Relaxed structures: I-43d Bi4Si3O12(110) on Ia-3 In2O3(110)

1 cell of Bi4Si3O12(110) on 1 of In2O3(110), with [1-11] along [1-1-1]; the film is strained by −0.9% and −0.9% in the plane and +0.6% along its normal. The learned potential PET-MAD placed the film on the substrate, for up to three pairs of terminations. DFT then relaxed up to 6 Å on each side of the interface, with the rest of the substrate held and the rest of the film rigid, and the same atoms of each slab alone.

The strained slab of I-43d Bi4Si3O12(110) alone (20 Bi, 60 O and 15 Si atoms), relaxed in r2SCAN+rVV10:
95
Lattice="8.7904 0 0 -2.9301 8.2877 0 0 0 32" pbc="T T F"
O 0.929 6.374 6.6
Bi 3.171 6.258 7.289
O 4.491 7.849 7.529
O 2.824 0.491 7.689
Si 0.455 7.273 7.847
Bi -0.917 4.064 8.178
O 7.255 2.074 8.462
O 4.085 3.029 8.63
O 1.941 7.427 8.586
Si 7.684 0.556 8.788
O -0.533 6.394 8.833
O 0.472 0.457 9.217
O 6.17 4.704 9.241
Bi 2.338 1.75 9.268
O 3.698 5.539 9.365
Si 4.632 4.185 9.587
O 0.289 3.724 9.877
O 6.928 0.1 10.182
Bi -1.886 6.828 10.498
Bi 2.48 6.934 10.748
O 2.611 0.175 10.997
O 4.708 3.72 11.147
Si 0.466 4.262 11.417
Bi 6.624 2.072 11.703
O 2.026 4.6 11.659
O -0.411 5.611 11.665
O 4.97 0.669 11.987
O 4.027 6.472 12.23
Si 3.396 0.672 12.374
O -0.057 3.121 12.462
O 2.862 2.13 12.795
Bi 3.661 4.146 13.005
O -2.366 7.036 13.042
O 7.63 0.71 13.076
Si 4.855 7.39 13.273
O 5.788 2.879 13.592
O 0.307 7.977 13.66
Bi 0.728 1.983 14.188
Bi -0.735 6.127 14.174
O 1.769 3.833 14.701
O 4.322 7.022 14.77
Si 6.32 3.246 15.089
O -0.901 2.889 15.322
O 6.17 4.853 15.29
Bi 5.126 -0.001 15.358
O 1.395 6.272 15.568
O -1.524 7.32 15.838
Si 1.931 4.8 16.003
O 5.46 2.379 16.167
O 3.497 4.786 16.439
Bi 5.133 6.213 16.647
O 3.499 0.521 16.72
O 1.074 1.493 16.689
Si 1.933 0.132 16.919
O 3.227 7.791 17.234
O 1.073 4.326 17.304
Bi -0.326 2.73 17.82
Bi 4.071 2.728 17.827
O 5.468 4.326 18.343
O -1.166 7.791 18.414
Si 6.328 0.132 18.729
O 7.894 0.523 18.928
O 5.471 1.494 18.957
Bi 0.737 6.215 18.999
O -0.898 4.786 19.207
O 1.063 2.38 19.48
Si 6.343 4.8 19.633
O 2.816 7.336 19.778
O 5.818 6.282 20.033
Bi 0.727 0.03 20.303
O 3.495 2.922 20.319
O 1.685 4.833 20.374
Si 1.919 3.244 20.567
O 0 7.122 20.832
O 6.159 3.892 21.015
Bi 3.756 6.024 21.266
Bi 5.099 1.877 21.506
O 4.654 7.923 21.845
O 1.455 2.825 22.08
Si 0.422 7.153 22.406
O 1.995 6.688 22.655
O 3.345 0.479 22.789
O 7.053 1.951 22.767
Bi -1.082 4.148 22.766
Si 7.697 0.518 23.234
O 4.228 3.013 23.169
O -0.553 6.257 23.299
O 4.368 5.684 23.436
O 0.458 0.677 23.623
Bi 2.171 1.88 23.828
Si 4.726 4.226 24.167
O 6.333 4.195 24.32
O 3.89 8.232 24.477
Bi 2.858 6.445 24.731
O 3.724 4.369 25.42

The interface (20 Bi, 48 In, 132 O and 15 Si atoms), relaxed in r2SCAN+rVV10:
215
Lattice="8.7904 0 0 -2.9301 8.2877 0 0 0 53.76" pbc="T T F"
O 0.902 1.306 6.968
O 0.32 7.02 6.96
O 5.418 1.057 7.069
O 3.664 4.838 7.139
In 4.798 3.086 7.185
O 6.845 3.385 7.215
In 1.691 5.518 7.234
In 7.545 1.299 7.269
O 5 7.516 7.258
In -1.684 7.495 7.406
O 0.865 4.147 8.549
In 4.213 0.156 8.585
O 3.604 2.319 8.705
O 6.551 5.867 8.837
In 4.423 6.233 8.825
In 1.469 2.082 8.883
O 2.29 6.598 8.98
In -1.246 4.022 9.133
O 2.134 0.012 9.236
O -0.659 1.901 9.267
O 5.002 0.757 10.525
In 1.678 5.042 10.47
O 3.889 4.952 10.545
O 5.015 7.529 10.529
In 4.196 2.835 10.732
In -1.663 6.976 10.695
O 6.278 3.258 10.797
O -0.416 5.165 10.846
O 1.969 2.919 10.859
In 7.112 1.171 10.956
O 1.973 6.181 12.223
In 4.199 6.355 12.242
O -0.69 8.175 12.159
O -0.429 2.224 12.419
In 4.395 0 12.482
In -1.465 4.144 12.482
O 6.29 6.064 12.546
In 1.661 1.933 12.723
O 3.887 2.107 12.742
O 6.55 0.113 12.806
In -1.269 7.113 14.036
O 6.29 3.129 14.113
O 3.887 5.387 14.117
O -0.429 5.049 14.177
In 7.522 1.314 14.277
In 1.661 5.458 14.277
O 0.853 0.757 14.44
O 1.973 3.35 14.377
O 0.853 7.533 14.437
In 4.199 3.247 14.517
O 3.783 8.286 15.748
In 7.129 4.283 15.831
O -2.24 6.439 15.812
O 3.62 1.735 16.007
In 1.465 2.072 16.071
O -0.69 2.408 16.135
In 4.395 6.216 16.071
O 2.24 5.992 16.331
In 1.661 8.149 16.312
O 5.007 4.146 16.394
In 7.522 0.897 17.625
O 2.077 3.387 17.702
O -0.853 4.899 17.706
O 0.957 0.794 17.766
In 4.199 2.83 17.865
In -1.662 6.974 17.865
O 5.431 1.015 18.029
O 4.903 7.044 18.025
O 0.429 7.383 17.965
In 1.269 5.319 18.106
O 5.17 4.031 19.337
O 7.833 2.037 19.4
In 1.269 2.211 19.419
O 2.501 6.368 19.596
In 4.395 0 19.66
O 3.36 1.92 19.724
In -1.465 4.144 19.66
In 4.592 6.077 19.9
O -1.973 6.25 19.919
O 0.69 4.257 19.983
In 4.592 2.969 21.213
O 0.957 1.243 21.294
O 0.429 7.272 21.291
O 5.431 0.905 21.354
In 7.522 1.314 21.454
In 1.661 5.458 21.454
O 6.713 3.389 21.614
O 3.783 4.901 21.618
O 4.903 7.494 21.554
In -1.661 7.391 21.695
O 3.565 2.259 22.912
O 0.867 4.103 22.942
In 4.19 0.126 23.017
O 6.545 5.875 23.194
In 4.384 6.252 23.227
O 2.247 6.569 23.229
In 1.427 2.022 23.298
O 8.066 1.846 23.537
In -1.272 3.995 23.496
O -0.866 8.264 23.595
In 1.668 4.997 24.749
In 4.222 2.882 24.849
O 3.906 4.925 24.842
O 4.959 7.568 24.889
O 4.87 0.862 24.952
In -1.709 6.961 25.054
O 6.276 3.209 25.186
O -0.43 5.132 25.214
O 2.122 2.84 25.268
In 7.113 1.183 25.401
O 2.03 6.414 26.127
In 4.101 6.381 26.524
O -0.869 8.228 26.596
O -0.356 2.261 26.699
O 6.199 5.898 26.743
In -1.391 4.061 26.801
In 1.284 8.197 26.805
O 6.386 0.225 27.208
In 1.632 2.058 27.215
O 3.601 1.611 28.101
O 1.749 3.899 28.323
O 3.47 6.027 28.466
O 0.769 6.528 28.472
Bi -1.404 6.872 28.535
O -1.545 4.589 28.843
Si 1.998 5.421 28.835
Bi 6.147 0.229 29.422
O 6.963 2.134 29.606
O 1.289 0.922 29.75
Si 6.516 3.633 29.985
O 4.898 3.8 30.044
Bi 3.165 2.376 30.13
O 4.954 7.854 30.443
O 2.089 5.438 30.472
Si 0.587 0.034 30.932
O -1.523 6.89 30.868
O 4.524 0.914 31.25
O 7.123 4.048 31.441
Bi 3.897 5.62 31.669
Bi -0.213 5.594 32.047
O 0.564 0.65 32.425
O 2.86 3.978 32.517
Si 4.64 0.131 32.691
O 2.757 7.171 32.662
Bi 7.407 2.17 33.073
O 0.275 7.777 33.108
O 0.295 3.587 33.279
O -1.661 5.976 33.594
Si 1.87 3.554 33.712
O 5.237 1.126 33.836
O 2.346 2.092 34.15
Bi 1.547 0.075 34.36
O 6.369 3.512 34.431
O 4.644 5.473 34.396
Si 6.214 5.119 34.628
O 8.211 1.342 34.947
O 1.972 4.532 35.015
Bi 4.48 2.239 35.542
Bi 3.013 6.383 35.529
O 3.439 0.388 36.056
O 6.747 5.487 36.125
Si 7.678 0.976 36.444
O 4.898 7.657 36.645
O 6.109 1.333 36.677
Bi 0.083 4.222 36.712
O 0.883 6.237 36.922
O 3.802 5.189 37.193
Si 0.347 7.709 37.357
O -0.252 1.843 37.522
O -1.219 7.723 37.793
O 4.134 2.728 38.044
Bi 5.936 6.295 38.002
O 1.709 3.7 38.075
Si 3.276 4.09 38.274
O -0.949 4.718 38.589
O 1.205 8.183 38.659
Bi 1.138 1.493 39.182
Bi 5.535 1.491 39.175
O 5.601 8.183 39.698
O 3.444 4.718 39.769
Si -1.12 4.09 40.083
O -0.262 2.727 40.312
O 6.105 3.698 40.282
Bi 1.541 6.294 40.354
O 3.176 7.723 40.562
O 4.146 1.841 40.835
Si 4.726 7.709 40.988
O -0.538 5.173 41.132
O 5.251 6.227 41.388
O 1.714 1.299 41.673
Bi 4.482 4.191 41.657
O 0.593 7.676 41.729
Si 3.289 0.977 41.921
O 2.278 5.387 42.187
O 7.84 0.329 42.37
Bi -1.478 6.485 42.621
Bi 0.109 2.344 42.861
O 6.415 4.586 43.199
O 3.754 1.397 43.434
Si 1.856 5.356 43.761
O 0.283 5.821 44.01
Bi 6.29 0.073 44.121
O 6.946 2.27 44.122
O 1.863 3.742 44.143
O 0.981 1.208 44.523
Si 6.302 3.703 44.589
O 2.831 6.252 44.654
O -2.09 6.825 44.791
O 4.751 3.544 44.978
Bi 3.038 2.341 45.183
Si -2.448 8.283 45.522
O 7.666 0.026 45.675
O 7.179 4.277 45.831
Bi -0.58 6.064 46.086
O -1.446 8.14 46.775
